Relaxed structures from a DFT study of a Si dangling bond (backed by three C) near the interface of SiO2 on 4H-SiC(11-20)

They can include metastable forms and reference structures, such as a clean host or a free molecule. Learned potentials proposed many of the starting structures, and made any amorphous part.

A reaction's end (C80H4O57Si106, charge +1, net moment 1 μB), relaxed in r2SCAN:
247
Lattice="10.6618 0 0 0 10.0772 0 0.455 0.5969 26.1351" pbc="T T T"
H 7.103 1.544 0.003
C 8.05 2.085 0.388
Si 2.82 0.16 0.614
C 2.817 2.082 0.58
Si 6.338 7.638 0.646
C 6.441 9.541 0.614
Si 8.183 0.108 0.735
Si 1.01 2.642 0.744
Si 4.543 5.226 0.711
C 4.549 7.102 0.655
C 10.06 7.217 0.729
C 1.101 9.514 0.745
Si 6.224 2.852 0.793
C 0.933 4.534 0.761
C 6.329 4.67 0.791
Si 9.923 5.35 0.764
Si 1.187 7.669 0.885
Si 0.151 0.167 2.223
Si 5.458 0.156 2.166
C 0.097 2.054 2.236
Si 3.673 2.677 2.183
Si 9.006 2.728 2.195
C 3.682 4.561 2.231
C 9.012 4.609 2.243
C 7.273 7.13 2.209
Si 9.061 7.756 2.232
C 3.686 9.628 2.191
C 9.045 9.647 2.248
C 5.454 2.05 2.25
Si 1.907 5.167 2.281
Si 7.245 5.249 2.306
Si 3.722 7.724 2.253
C 1.988 7.037 2.368
C 2.784 2.063 3.733
C 8.119 2.081 3.721
C 6.36 9.625 3.723
Si 2.808 0.17 3.751
Si 8.129 0.186 3.773
Si 1.003 2.684 3.792
Si 6.343 2.695 3.792
C 1.012 4.562 3.806
C 6.347 4.581 3.8
Si 4.571 5.208 3.783
Si 9.909 5.207 3.805
C 4.614 7.106 3.771
C 9.917 7.107 3.777
Si 1.041 7.718 3.824
Si 6.379 7.739 3.768
C 1.036 9.61 3.761
Si 0.137 0.168 5.313
Si 5.464 0.171 5.293
C 0.125 2.059 5.318
C 5.458 2.065 5.311
Si 3.677 2.689 5.297
Si 9.017 2.696 5.306
C 3.685 4.577 5.311
C 9.015 4.58 5.323
Si 1.91 5.205 5.34
Si 7.239 5.213 5.338
C 1.922 7.1 5.344
C 7.253 7.108 5.305
Si 3.7 7.727 5.314
Si 9.025 7.731 5.32
C 3.691 9.617 5.29
C 9.017 9.623 5.299
Si 2.799 0.169 6.843
Si 8.128 0.172 6.849
C 2.793 2.064 6.831
C 8.123 2.066 6.835
C 4.584 7.103 6.841
Si 6.358 7.73 6.849
C 1.021 9.617 6.848
C 6.352 9.618 6.831
Si 1.017 2.688 6.867
Si 6.346 2.69 6.861
C 1.021 4.575 6.867
C 6.351 4.578 6.861
Si 4.576 5.208 6.859
Si 9.909 5.211 6.866
C 9.914 7.106 6.851
Si 1.029 7.728 6.874
C 5.458 2.064 8.393
C 10.787 2.066 8.403
Si 3.68 2.687 8.382
Si 9.012 2.691 8.392
C 3.689 4.575 8.39
C 9.02 4.579 8.391
Si 1.914 5.208 8.41
Si 7.244 5.21 8.402
C 1.918 7.104 8.4
C 7.249 7.105 8.38
Si 3.694 7.726 8.383
Si 9.024 7.73 8.394
C 3.684 9.614 8.377
C 9.014 9.619 8.381
Si 5.46 10.247 8.385
Si 10.791 10.249 8.398
C 2.787 2.059 9.906
C 8.119 2.066 9.925
Si 6.343 2.688 9.945
C 1.028 4.577 9.945
C 6.358 4.577 9.936
Si 4.582 5.205 9.934
Si 9.915 5.21 9.93
C 4.589 7.098 9.903
C 9.92 7.105 9.923
Si 1.03 7.73 9.94
Si 6.364 7.728 9.922
C 1.012 9.622 9.934
C 6.345 9.618 9.921
Si 2.791 10.243 9.926
Si 8.122 10.248 9.926
Si 1.013 2.69 9.957
Si 3.667 2.68 11.444
C 7.277 7.105 11.447
Si 3.702 7.713 11.439
C 5.444 2.067 11.485
C 10.773 2.08 11.514
Si 9.002 2.692 11.47
C 3.695 4.562 11.466
C 9.033 4.58 11.46
Si 1.928 5.21 11.487
Si 7.255 5.208 11.473
C 1.927 7.104 11.466
Si 9.048 7.735 11.468
C 3.677 9.603 11.461
C 9.006 9.622 11.459
Si 5.441 10.252 11.466
Si 10.781 10.258 11.484
C 2.735 2.035 12.921
C 4.646 7.036 12.908
C 8.083 2.047 12.998
Si 6.329 2.688 13.048
C 6.376 4.571 13.026
Si 4.595 5.159 13.016
Si 9.948 5.231 12.981
C 9.95 7.114 13.011
Si 1.07 7.743 13.022
Si 6.381 7.739 12.963
C 0.997 9.619 13.017
C 6.303 9.63 12.996
Si 2.764 10.232 13.001
Si 8.082 10.227 12.997
Si 1.018 2.725 13.071
C 1.079 4.622 13.057
Si 8.972 2.731 14.449
Si 3.854 7.679 14.41
Si 3.565 2.592 14.451
C 9.034 4.61 14.488
Si 7.284 5.299 14.508
C 2.071 7.206 14.543
C 7.259 7.159 14.509
Si 9.018 7.702 14.54
C 3.719 9.521 14.492
C 8.985 9.558 14.477
Si 10.695 10.217 14.524
C 5.354 2.038 14.576
C 10.718 2.036 14.592
C 3.721 4.497 14.601
Si 1.989 5.325 14.612
Si 5.447 10.22 14.594
H 8.493 9.936 15.381
H 2.864 2.076 15.641
O 4.755 7.257 15.745
O 0.957 5.054 15.84
O 3.058 9.476 15.819
O 6.197 9.461 15.848
O 5.465 2.692 15.891
O 6.432 5.005 15.872
Si 10.012 5.312 15.929
O 9.698 6.923 15.864
O 0.558 9.465 15.876
O 8.444 2.336 15.968
O 0.335 2.431 15.999
Si 4.984 4.285 16.002
Si 6.291 7.813 15.983
Si 1.781 8.406 15.973
Si 9.679 2.799 16.946
O 9.595 4.418 17.232
O 4.353 4.615 17.442
O 6.936 7.473 17.439
O 1.658 7.605 17.362
O 9.68 2.045 18.341
Si 7.167 8.121 18.918
Si 4.554 4.292 19.001
Si 1.732 7.808 18.958
O 8.612 8.87 18.966
O 5.864 9.061 19.148
O 3.31 8.056 19.228
O 4.04 2.814 19.32
O 6.119 4.363 19.383
O 0.636 8.941 19.357
O 3.739 10.443 19.702
Si 9.304 2.106 19.905
O 3.728 5.32 19.909
O 1.394 6.499 19.862
Si 4.423 9.022 19.871
Si 9.834 9.214 19.993
O 7.754 2.455 20.139
O 1.727 2.012 20.246
O 7.2 7.095 20.165
Si 3.319 1.768 20.282
O 9.669 0.66 20.482
Si 6.886 3.707 20.646
O 10.157 3.205 20.724
Si 2.452 5.712 20.811
Si 0.981 2.986 21.293
O 7.769 4.863 21.336
O 1.719 4.415 21.424
O 9.721 8.395 21.378
O 4.632 8.619 21.423
Si 7.187 6.343 21.592
O 5.84 3.255 21.774
O 3.706 1.854 21.857
O 3.025 6.602 22.048
O 5.672 6.325 22.184
Si 4.428 7.343 22.388
Si 5.023 2.231 22.688
O 0.996 2.284 22.771
O 8.115 6.994 22.754
Si 9.001 8.341 22.807
O 5.906 0.919 22.979
O 8.01 9.569 23.161
O 8.114 2.058 23.824
Si 7.218 0.691 23.88
O 4.438 7.884 23.915
O 10.159 8.26 23.949
O 10.082 3.841 23.993
O 4.65 2.901 24.11
Si 0.882 3.138 24.128
O 2.272 3.982 24.314
O 7.576 4.59 24.397
Si 8.666 3.36 24.605
Si 3.672 3.661 25.125
O 7.454 7.451 25.445
Si 3.968 8.358 25.366
Si 10.346 8.957 25.38
O 6.554 10.645 25.41
O 4.309 5.114 25.53
Si 7.766 5.83 25.465
O 0.994 9.956 25.514
O 3.906 10 25.475
O 9.189 10.095 25.517
O 0.729 2.48 25.611
O 9.367 5.646 25.669
O 2.481 7.748 25.696
H 1.917 5.527 26.026

A reaction's end (C80H4O57Si106, charge +1, net moment 1 μB), relaxed in r2SCAN:
247
Lattice="10.6618 0 0 0 10.0772 0 0.455 0.5969 26.1351" pbc="T T T"
C 2.709 2.117 0.53
Si 2.784 0.19 0.599
C 4.537 7.106 0.648
Si 6.318 7.688 0.633
C 6.407 9.588 0.578
Si 0.905 2.712 0.711
Si 6.325 2.747 0.719
C 6.324 4.627 0.744
Si 4.546 5.217 0.688
C 10.017 7.266 0.718
Si 8.11 0.208 0.786
C 8.062 2.066 0.759
C 0.905 4.596 0.765
Si 9.884 5.384 0.763
C 1.073 9.553 0.752
Si 1.15 7.703 0.881
Si 5.425 0.195 2.142
Si 0.113 0.201 2.231
C 0.087 2.089 2.24
C 5.411 2.078 2.205
Si 3.639 2.702 2.152
Si 8.986 2.751 2.247
C 3.66 4.584 2.209
C 7.241 7.153 2.195
Si 3.701 7.747 2.242
Si 9.03 7.787 2.243
C 3.658 9.654 2.174
C 8.999 4.654 2.26
Si 1.888 5.201 2.276
Si 7.22 5.255 2.278
C 9.013 9.656 2.261
C 1.963 7.07 2.358
Si 2.786 0.196 3.741
C 2.772 2.088 3.721
C 6.335 9.649 3.707
Si 8.11 0.213 3.779
C 8.098 2.107 3.774
Si 0.996 2.707 3.78
Si 6.316 2.71 3.763
C 0.998 4.588 3.802
C 6.324 4.601 3.781
Si 4.553 5.226 3.764
Si 9.891 5.24 3.803
C 4.59 7.127 3.761
C 9.901 7.134 3.781
Si 1.019 7.747 3.821
Si 6.357 7.763 3.753
C 1.015 9.638 3.761
Si 0.119 0.192 5.31
Si 5.446 0.193 5.279
C 0.109 2.083 5.314
C 5.44 2.086 5.301
Si 3.665 2.708 5.282
Si 8.994 2.715 5.319
C 3.669 4.598 5.302
C 9 4.602 5.325
Si 1.895 5.226 5.331
Si 7.223 5.231 5.319
C 1.906 7.122 5.339
C 7.235 7.129 5.294
Si 3.683 7.748 5.303
Si 9.008 7.754 5.317
C 3.673 9.637 5.282
C 9 9.643 5.307
Si 2.786 0.188 6.834
Si 8.114 0.191 6.848
C 2.781 2.082 6.825
Si 6.333 2.706 6.849
Si 4.564 5.225 6.845
C 4.57 7.12 6.833
C 9.9 7.125 6.849
Si 6.345 7.748 6.836
C 1.008 9.635 6.847
C 6.337 9.636 6.823
C 8.11 2.085 6.851
Si 1.004 2.706 6.858
C 1.009 4.594 6.863
C 6.338 4.596 6.851
Si 9.896 5.23 6.859
Si 1.015 7.747 6.866
C 5.447 2.079 8.388
C 10.778 2.082 8.402
Si 3.669 2.701 8.372
Si 9.002 2.706 8.391
C 3.679 4.59 8.384
C 9.01 4.594 8.389
Si 1.904 5.223 8.4
Si 7.234 5.224 8.388
C 1.908 7.119 8.394
C 7.238 7.12 8.372
Si 3.684 7.74 8.373
Si 9.013 7.745 8.387
C 3.674 9.629 8.373
C 9.004 9.633 8.382
Si 5.449 10.262 8.376
Si 10.78 10.265 8.392
C 2.78 2.071 9.904
C 8.111 2.078 9.925
Si 1.007 2.702 9.949
Si 6.335 2.699 9.936
C 1.022 4.59 9.942
C 6.351 4.588 9.928
Si 4.576 5.216 9.925
Si 9.909 5.223 9.92
C 4.582 7.11 9.898
C 9.914 7.117 9.918
Si 1.023 7.742 9.931
Si 6.356 7.74 9.911
C 1.005 9.634 9.933
C 6.337 9.63 9.918
Si 2.784 10.255 9.918
Si 8.115 10.26 9.921
Si 3.662 2.688 11.438
C 7.273 7.114 11.44
Si 3.698 7.722 11.43
C 5.437 2.075 11.483
C 10.769 2.091 11.514
Si 8.998 2.701 11.458
C 3.691 4.571 11.466
C 9.03 4.589 11.454
Si 1.926 5.219 11.479
Si 7.251 5.216 11.46
C 1.923 7.113 11.46
Si 9.044 7.745 11.458
C 3.672 9.612 11.459
C 9.002 9.631 11.457
Si 5.436 10.26 11.46
Si 10.778 10.268 11.479
C 2.735 2.042 12.924
C 4.645 7.041 12.904
C 8.077 2.052 12.984
Si 6.325 2.691 13.041
C 6.375 4.574 13.018
Si 4.595 5.164 13.011
Si 9.951 5.241 12.966
C 9.95 7.122 13.004
Si 6.379 7.745 12.954
Si 1.069 7.751 13.012
C 0.996 9.627 13.018
C 6.302 9.634 12.997
Si 2.765 10.238 12.997
Si 8.081 10.233 12.989
Si 1.017 2.731 13.066
C 1.082 4.628 13.055
Si 8.967 2.738 14.418
Si 3.856 7.679 14.405
Si 3.566 2.593 14.452
C 9.041 4.616 14.473
Si 7.293 5.301 14.486
C 2.071 7.208 14.536
C 7.261 7.16 14.502
Si 9.018 7.708 14.529
C 3.724 9.521 14.492
C 8.983 9.563 14.474
Si 10.694 10.219 14.52
C 5.357 2.034 14.581
C 10.709 2.038 14.588
C 3.727 4.5 14.615
Si 1.989 5.328 14.609
Si 5.454 10.214 14.598
H 8.489 9.94 15.378
H 2.864 2.079 15.645
O 4.755 7.247 15.746
O 0.957 5.056 15.841
O 3.059 9.479 15.82
O 8.408 2.354 15.931
O 5.471 2.684 15.9
O 6.457 4.996 15.858
Si 10.011 5.318 15.913
O 9.695 6.928 15.861
O 6.197 9.444 15.864
O 0.557 9.466 15.878
O 0.305 2.434 16.005
Si 5.011 4.279 15.997
Si 6.295 7.794 15.976
Si 1.783 8.408 15.957
Si 9.631 2.815 16.912
O 9.578 4.429 17.222
O 1.682 7.598 17.349
O 6.939 7.407 17.438
O 4.471 4.608 17.482
O 9.544 2.042 18.299
Si 1.77 7.811 18.935
Si 7.241 7.934 18.941
Si 4.625 4.332 19.043
O 8.66 8.721 19.003
O 3.33 8.12 19.213
O 5.965 8.849 19.32
O 0.675 8.938 19.345
O 4.053 2.889 19.413
O 6.199 4.386 19.511
O 3.98 10.492 19.657
O 1.448 6.503 19.85
Si 9.3 2.071 19.872
O 3.828 5.423 19.898
Si 4.475 8.999 19.91
Si 9.878 9.17 19.988
O 7.382 6.79 20.128
O 1.751 1.901 20.216
Si 3.36 1.734 20.271
O 7.763 2.402 20.274
O 9.675 0.628 20.418
O 10.19 3.179 20.64
Si 6.84 3.603 20.747
Si 2.506 5.703 20.783
Si 1.017 2.935 21.227
O 1.802 4.344 21.279
O 9.804 8.426 21.413
O 4.549 8.627 21.479
O 7.811 4.665 21.726
Si 7.216 6.349 21.665
O 5.727 3.257 21.817
O 3.651 1.77 21.864
O 5.685 6.338 22.14
O 3.035 6.537 22.074
Si 4.405 7.331 22.427
Si 4.921 2.191 22.736
O 0.933 2.35 22.747
O 8.108 7.145 22.721
Si 9.03 8.489 22.818
O 5.897 0.948 22.976
O 8.109 9.791 23.098
Si 8.407 3.931 23.342
O 7.999 2.377 23.544
O 10 4.138 23.505
Si 7.258 0.876 23.854
O 4.44 7.852 23.942
Si 0.739 3.355 24.008
O 10.13 8.359 23.986
O 4.517 2.906 24.101
O 2.185 4.103 24.233
O 7.473 4.938 24.176
Si 3.556 3.719 25.105
O 6.604 0.675 25.355
Si 3.952 8.373 25.387
Si 10.292 9.074 25.422
O 0.484 2.79 25.507
O 4.262 5.136 25.504
Si 7.77 5.877 25.489
O 7.477 7.499 25.457
O 3.898 10.019 25.467
O 0.956 10.055 25.52
O 9.163 10.242 25.532
O 9.364 5.613 25.642
O 2.446 7.798 25.681
H 9.06 2.98 26.004
H 1.885 5.588 26.028

A reaction's end (C80H4O57Si106, charge +1, net moment 1 μB), relaxed in r2SCAN:
247
Lattice="10.6618 0 0 0 10.0772 0 0.455 0.5969 26.1351" pbc="T T T"
C 8.08 2.111 0.474
Si 6.297 2.785 0.526
Si 2.807 0.155 0.61
C 2.844 2.083 0.581
Si 6.337 7.628 0.64
C 6.416 9.525 0.599
Si 8.121 0.201 0.696
Si 4.558 5.217 0.7
C 4.546 7.091 0.651
C 10.05 7.228 0.728
C 1.086 9.521 0.744
Si 1.023 2.642 0.751
C 0.934 4.536 0.756
C 6.326 4.62 0.778
Si 9.922 5.362 0.76
Si 1.175 7.675 0.877
H 6.598 2.075 2.119
Si 9.018 2.744 2.123
Si 5.438 0.082 2.156
Si 0.127 0.174 2.215
C 5.489 1.997 2.225
C 0.114 2.061 2.243
Si 3.687 2.701 2.164
C 3.694 4.563 2.227
C 9.024 4.626 2.246
C 7.263 7.11 2.204
Si 3.713 7.709 2.245
Si 9.046 7.773 2.222
C 3.666 9.613 2.188
C 9.012 9.666 2.218
Si 1.905 5.168 2.275
Si 7.248 5.222 2.29
C 1.98 7.035 2.361
Si 2.802 0.167 3.746
C 2.819 2.064 3.719
C 8.117 2.094 3.711
C 6.354 9.613 3.722
Si 8.128 0.189 3.757
Si 1.015 2.686 3.781
C 1.017 4.565 3.804
C 6.343 4.58 3.803
Si 4.568 5.21 3.785
Si 9.909 5.218 3.797
C 4.608 7.103 3.77
C 9.912 7.119 3.772
Si 1.035 7.723 3.819
Si 6.378 7.725 3.763
C 1.028 9.615 3.754
Si 6.357 2.721 3.891
Si 0.135 0.169 5.308
Si 5.461 0.157 5.294
C 0.135 2.061 5.311
C 5.45 2.055 5.338
Si 3.674 2.69 5.302
Si 9.025 2.699 5.296
C 3.685 4.577 5.313
C 9.019 4.583 5.32
Si 1.908 5.207 5.338
Si 7.247 5.217 5.343
C 1.918 7.102 5.341
C 7.252 7.107 5.304
Si 3.696 7.725 5.312
Si 9.025 7.736 5.315
C 3.686 9.616 5.288
C 9.013 9.629 5.293
Si 2.796 0.168 6.842
Si 8.129 0.173 6.845
C 2.792 2.063 6.831
C 8.128 2.069 6.832
C 4.583 7.103 6.84
C 9.912 7.109 6.849
Si 6.358 7.728 6.849
C 1.018 9.618 6.846
C 6.352 9.617 6.831
Si 1.016 2.689 6.866
Si 6.353 2.691 6.88
C 1.021 4.577 6.866
C 6.353 4.578 6.863
Si 4.576 5.209 6.86
Si 9.91 5.213 6.864
Si 1.027 7.729 6.872
C 5.458 2.063 8.399
C 10.788 2.067 8.402
Si 3.679 2.687 8.383
Si 9.015 2.692 8.392
C 3.689 4.575 8.39
C 9.021 4.58 8.39
Si 1.913 5.209 8.409
Si 7.246 5.211 8.405
C 1.917 7.105 8.398
C 7.249 7.105 8.38
Si 3.693 7.726 8.383
Si 9.024 7.731 8.393
C 3.683 9.615 8.376
C 9.013 9.62 8.379
Si 5.46 10.245 8.386
Si 10.79 10.25 8.396
C 2.787 2.059 9.906
C 8.12 2.067 9.925
C 1.028 4.578 9.944
C 6.359 4.577 9.937
Si 4.583 5.205 9.935
Si 9.916 5.211 9.93
C 4.589 7.098 9.903
C 9.92 7.106 9.922
Si 1.03 7.731 9.94
Si 6.364 7.728 9.923
C 1.012 9.622 9.933
C 6.345 9.618 9.921
Si 2.79 10.243 9.925
Si 8.122 10.248 9.926
Si 1.013 2.691 9.957
Si 6.344 2.688 9.951
Si 3.668 2.68 11.445
C 7.277 7.105 11.447
Si 3.702 7.713 11.439
C 5.444 2.067 11.488
C 10.773 2.081 11.514
Si 9.003 2.692 11.47
C 3.695 4.562 11.466
C 9.033 4.58 11.46
Si 1.928 5.211 11.487
Si 7.256 5.208 11.475
C 1.927 7.105 11.465
Si 9.048 7.736 11.468
C 3.677 9.603 11.46
C 9.006 9.623 11.458
Si 5.441 10.252 11.466
Si 10.782 10.259 11.484
C 2.736 2.035 12.922
C 4.646 7.036 12.908
C 8.084 2.048 12.998
C 6.377 4.571 13.027
Si 4.596 5.159 13.017
Si 9.948 5.231 12.981
C 9.951 7.114 13.01
Si 1.071 7.744 13.023
Si 6.382 7.739 12.964
C 0.997 9.62 13.017
C 6.304 9.63 12.996
Si 2.764 10.232 13.001
Si 8.082 10.227 12.997
Si 1.018 2.725 13.072
Si 6.331 2.688 13.05
C 1.08 4.622 13.057
Si 8.973 2.731 14.45
Si 3.855 7.679 14.411
Si 3.566 2.592 14.451
C 9.035 4.61 14.487
Si 7.285 5.299 14.509
C 2.072 7.206 14.542
C 7.26 7.159 14.51
Si 9.018 7.702 14.54
C 3.72 9.521 14.492
C 8.986 9.558 14.476
Si 10.695 10.217 14.524
C 5.355 2.038 14.577
C 10.718 2.036 14.593
C 3.722 4.497 14.601
Si 1.99 5.326 14.613
Si 5.448 10.22 14.595
H 8.493 9.936 15.38
H 2.863 2.076 15.641
O 4.756 7.257 15.745
O 0.958 5.053 15.839
O 3.059 9.477 15.818
O 6.198 9.461 15.849
O 5.466 2.691 15.891
O 6.433 5.004 15.871
Si 10.012 5.311 15.93
O 9.699 6.922 15.864
O 0.558 9.465 15.875
O 8.444 2.336 15.968
O 0.334 2.429 16.001
Si 4.985 4.283 16.003
Si 6.292 7.813 15.985
Si 1.782 8.406 15.974
Si 9.677 2.798 16.949
O 9.595 4.417 17.231
O 4.354 4.613 17.442
O 6.936 7.472 17.441
O 1.661 7.605 17.362
O 9.676 2.044 18.344
Si 7.17 8.117 18.922
Si 4.559 4.282 19
Si 1.736 7.797 18.961
O 8.615 8.864 18.97
O 3.314 8.044 19.231
O 5.867 9.057 19.152
O 4.039 2.805 19.313
O 6.126 4.346 19.373
O 0.638 8.925 19.367
O 3.734 10.434 19.696
Si 9.308 2.098 19.91
O 3.74 5.31 19.914
O 1.401 6.482 19.856
Si 4.424 9.017 19.873
Si 9.836 9.204 20
O 1.727 2.004 20.245
O 7.757 2.441 20.15
O 7.203 7.09 20.169
Si 3.319 1.76 20.278
O 9.68 0.652 20.483
Si 6.889 3.698 20.645
O 10.162 3.199 20.727
Si 2.46 5.702 20.81
Si 0.986 2.979 21.295
O 7.771 4.855 21.332
O 1.729 4.405 21.424
O 9.714 8.384 21.384
O 4.633 8.617 21.425
Si 7.191 6.334 21.595
O 5.834 3.259 21.77
O 3.71 1.844 21.851
O 3.029 6.597 22.044
O 5.677 6.323 22.188
Si 4.43 7.34 22.388
Si 5.028 2.224 22.681
O 1.002 2.279 22.773
O 8.126 6.967 22.763
Si 8.993 8.329 22.814
O 5.914 0.92 22.971
O 7.984 9.543 23.154
Si 7.205 0.66 23.901
O 8.12 2.012 23.881
O 4.434 7.877 23.915
O 10.076 3.796 24.039
O 10.147 8.269 23.959
O 4.647 2.896 24.102
Si 0.887 3.12 24.137
O 2.27 3.983 24.311
O 7.582 4.524 24.448
Si 8.683 3.287 24.695
Si 3.671 3.661 25.113
O 7.445 7.432 25.441
Si 3.961 8.352 25.364
Si 10.313 8.978 25.389
O 6.486 10.558 25.39
O 4.312 5.108 25.523
Si 7.775 5.816 25.465
O 0.973 9.96 25.519
O 3.882 9.993 25.472
O 9.153 10.108 25.515
O 0.776 2.454 25.619
O 9.376 5.663 25.656
O 2.473 7.747 25.694
H 1.918 5.529 26.021

A reaction's end (C80H4O57Si106, charge +1, net moment 1 μB), relaxed in r2SCAN:
247
Lattice="10.6618 0 0 0 10.0772 0 0.455 0.5969 26.1351" pbc="T T T"
C 8.101 2.12 0.519
Si 2.802 0.165 0.615
C 2.822 2.086 0.581
C 6.415 9.526 0.61
Si 8.117 0.219 0.707
Si 4.568 5.196 0.713
C 4.548 7.085 0.657
C 10.047 7.229 0.739
Si 6.34 7.63 0.656
Si 1.018 2.641 0.763
Si 6.327 2.731 0.762
C 0.93 4.538 0.775
C 6.333 4.603 0.81
Si 9.917 5.36 0.777
C 1.083 9.521 0.752
Si 1.171 7.675 0.884
Si 9.018 2.736 2.129
Si 0.123 0.179 2.22
Si 5.445 0.158 2.156
Si 3.695 2.676 2.179
C 3.681 4.56 2.237
C 7.267 7.115 2.219
Si 3.716 7.72 2.245
Si 9.043 7.778 2.229
C 3.671 9.624 2.193
C 9.011 9.666 2.226
C 5.459 2.046 2.255
C 0.117 2.063 2.259
C 9.024 4.627 2.265
Si 1.908 5.17 2.281
Si 7.245 5.231 2.3
C 1.98 7.04 2.37
Si 2.799 0.174 3.743
C 2.792 2.067 3.738
C 8.131 2.095 3.719
C 6.354 9.623 3.723
Si 8.125 0.202 3.754
Si 1.01 2.687 3.789
Si 6.349 2.689 3.777
C 1.014 4.569 3.816
C 6.346 4.579 3.811
Si 4.574 5.207 3.775
Si 9.907 5.22 3.8
C 4.609 7.106 3.774
C 9.912 7.122 3.782
Si 1.033 7.726 3.82
Si 6.376 7.739 3.76
C 1.025 9.616 3.763
Si 0.132 0.175 5.305
Si 5.462 0.173 5.281
C 0.126 2.065 5.325
C 5.461 2.066 5.315
Si 3.683 2.69 5.287
Si 9.015 2.7 5.287
C 3.685 4.58 5.317
C 9.016 4.587 5.331
Si 1.911 5.21 5.333
Si 7.24 5.215 5.329
C 1.92 7.105 5.348
C 7.251 7.111 5.31
Si 3.698 7.731 5.305
Si 9.022 7.741 5.313
C 3.687 9.619 5.292
C 9.012 9.631 5.3
Si 2.798 0.173 6.834
Si 8.127 0.179 6.838
C 2.794 2.068 6.834
C 8.125 2.073 6.839
Si 6.349 2.693 6.849
Si 4.577 5.213 6.85
C 4.584 7.107 6.844
Si 6.358 7.734 6.841
C 6.351 9.622 6.833
Si 1.017 2.693 6.858
C 1.021 4.581 6.873
C 6.352 4.582 6.867
Si 9.909 5.217 6.857
C 9.913 7.113 6.855
Si 1.028 7.734 6.867
C 1.02 9.622 6.851
C 5.457 2.068 8.396
C 10.787 2.071 8.408
Si 3.679 2.692 8.371
Si 9.013 2.697 8.38
C 3.689 4.58 8.393
C 9.02 4.584 8.396
Si 1.914 5.215 8.401
Si 7.246 5.216 8.392
C 1.919 7.11 8.403
C 7.25 7.109 8.383
Si 3.694 7.731 8.375
Si 9.025 7.736 8.387
C 3.685 9.619 8.38
C 9.014 9.624 8.384
Si 5.46 10.25 8.376
Si 10.79 10.255 8.389
C 2.785 2.064 9.907
C 8.119 2.07 9.93
Si 1.01 2.698 9.947
Si 6.346 2.695 9.929
C 1.028 4.583 9.948
C 6.359 4.581 9.939
Si 4.583 5.212 9.924
Si 9.916 5.217 9.922
C 4.591 7.104 9.907
C 9.922 7.11 9.926
Si 1.032 7.736 9.933
Si 6.366 7.732 9.915
C 1.013 9.628 9.937
C 6.347 9.622 9.924
Si 2.791 10.248 9.917
Si 8.124 10.251 9.919
Si 3.664 2.69 11.428
C 7.281 7.108 11.45
Si 3.704 7.719 11.433
C 5.439 2.068 11.485
C 10.771 2.086 11.521
Si 9.001 2.7 11.462
C 3.696 4.57 11.468
C 9.035 4.584 11.464
Si 1.928 5.219 11.479
Si 7.26 5.213 11.462
C 1.93 7.112 11.468
Si 9.054 7.74 11.464
C 3.679 9.609 11.464
C 9.009 9.628 11.461
Si 5.444 10.251 11.458
Si 10.784 10.264 11.479
C 2.739 2.042 12.92
C 4.651 7.046 12.912
C 8.075 2.047 13.013
Si 6.33 2.699 13.009
C 6.375 4.57 13.029
Si 4.598 5.168 13.005
Si 9.951 5.239 12.979
C 9.956 7.121 13.014
Si 6.391 7.736 12.963
Si 1.076 7.753 13.018
C 1.002 9.629 13.019
C 6.311 9.63 12.996
Si 2.768 10.24 12.993
Si 8.092 10.227 12.996
Si 1.011 2.737 13.068
C 1.084 4.631 13.059
Si 3.541 2.621 14.439
Si 3.871 7.679 14.419
Si 8.974 2.739 14.458
C 9.042 4.616 14.489
Si 7.296 5.299 14.506
C 2.084 7.225 14.544
C 7.264 7.157 14.515
Si 9.026 7.705 14.543
C 3.719 9.543 14.505
C 8.991 9.562 14.481
Si 10.701 10.224 14.524
C 5.355 2.029 14.617
C 10.721 2.043 14.596
C 3.727 4.506 14.6
Si 1.989 5.34 14.608
Si 5.485 10.201 14.595
H 8.504 9.942 15.387
H 2.878 2.091 15.647
O 0.966 5.069 15.839
O 4.765 7.258 15.754
O 3.068 9.497 15.812
O 5.5 2.687 15.861
O 6.441 4.981 15.868
Si 10.018 5.319 15.935
O 9.708 6.93 15.866
O 0.57 9.483 15.879
O 6.212 9.453 15.858
O 8.45 2.344 15.975
O 0.336 2.441 15.998
Si 4.976 4.309 16.004
Si 6.308 7.804 16.001
Si 1.784 8.418 15.984
Si 9.683 2.805 16.963
O 9.602 4.426 17.232
O 4.345 4.592 17.438
O 6.952 7.457 17.445
O 1.668 7.608 17.358
O 9.683 2.054 18.352
Si 7.173 8.104 18.938
Si 4.551 4.267 19.01
Si 1.735 7.786 18.966
O 8.615 8.855 18.976
O 5.863 9.039 19.14
O 3.314 8.029 19.221
O 3.98 2.807 19.293
O 6.122 4.301 19.35
O 0.634 8.91 19.359
O 3.729 10.425 19.62
O 1.403 6.459 19.839
Si 9.315 2.099 19.928
O 3.758 5.326 19.905
Si 4.417 9.013 19.862
Si 9.837 9.194 20.012
O 7.762 2.436 20.154
O 7.199 7.067 20.165
Si 3.295 1.728 20.255
O 1.702 1.965 20.253
O 9.687 0.647 20.476
Si 6.874 3.68 20.65
O 10.169 3.198 20.739
Si 2.469 5.694 20.806
Si 0.993 2.962 21.313
O 7.739 4.846 21.337
O 1.762 4.379 21.398
O 9.724 8.379 21.392
O 4.611 8.633 21.417
Si 7.177 6.33 21.608
O 5.79 3.233 21.736
O 3.707 1.77 21.812
O 3.017 6.607 22.03
O 5.657 6.337 22.177
Si 4.415 7.356 22.392
Si 4.995 2.2 22.669
O 1.01 2.288 22.794
O 8.113 6.983 22.752
Si 8.988 8.339 22.824
O 5.901 0.918 22.982
O 7.992 9.568 23.131
Si 7.193 0.657 23.917
O 8.078 2.022 23.925
O 4.415 7.889 23.913
O 4.54 2.903 24.038
O 10.04 3.774 24.046
O 10.137 8.274 23.969
Si 0.856 3.129 24.164
O 2.222 4.019 24.339
O 7.588 4.56 24.432
Si 8.642 3.303 24.738
Si 3.638 3.67 25.117
Si 3.961 8.354 25.378
Si 10.302 8.981 25.404
O 6.475 10.472 25.378
O 4.314 5.1 25.529
Si 7.765 5.798 25.497
O 7.446 7.423 25.463
O 0.969 9.959 25.529
O 3.871 9.994 25.479
O 9.15 10.117 25.525
O 0.755 2.452 25.638
H 6.011 2.882 25.737
O 9.374 5.655 25.677
O 2.472 7.746 25.704
H 1.911 5.531 26.039
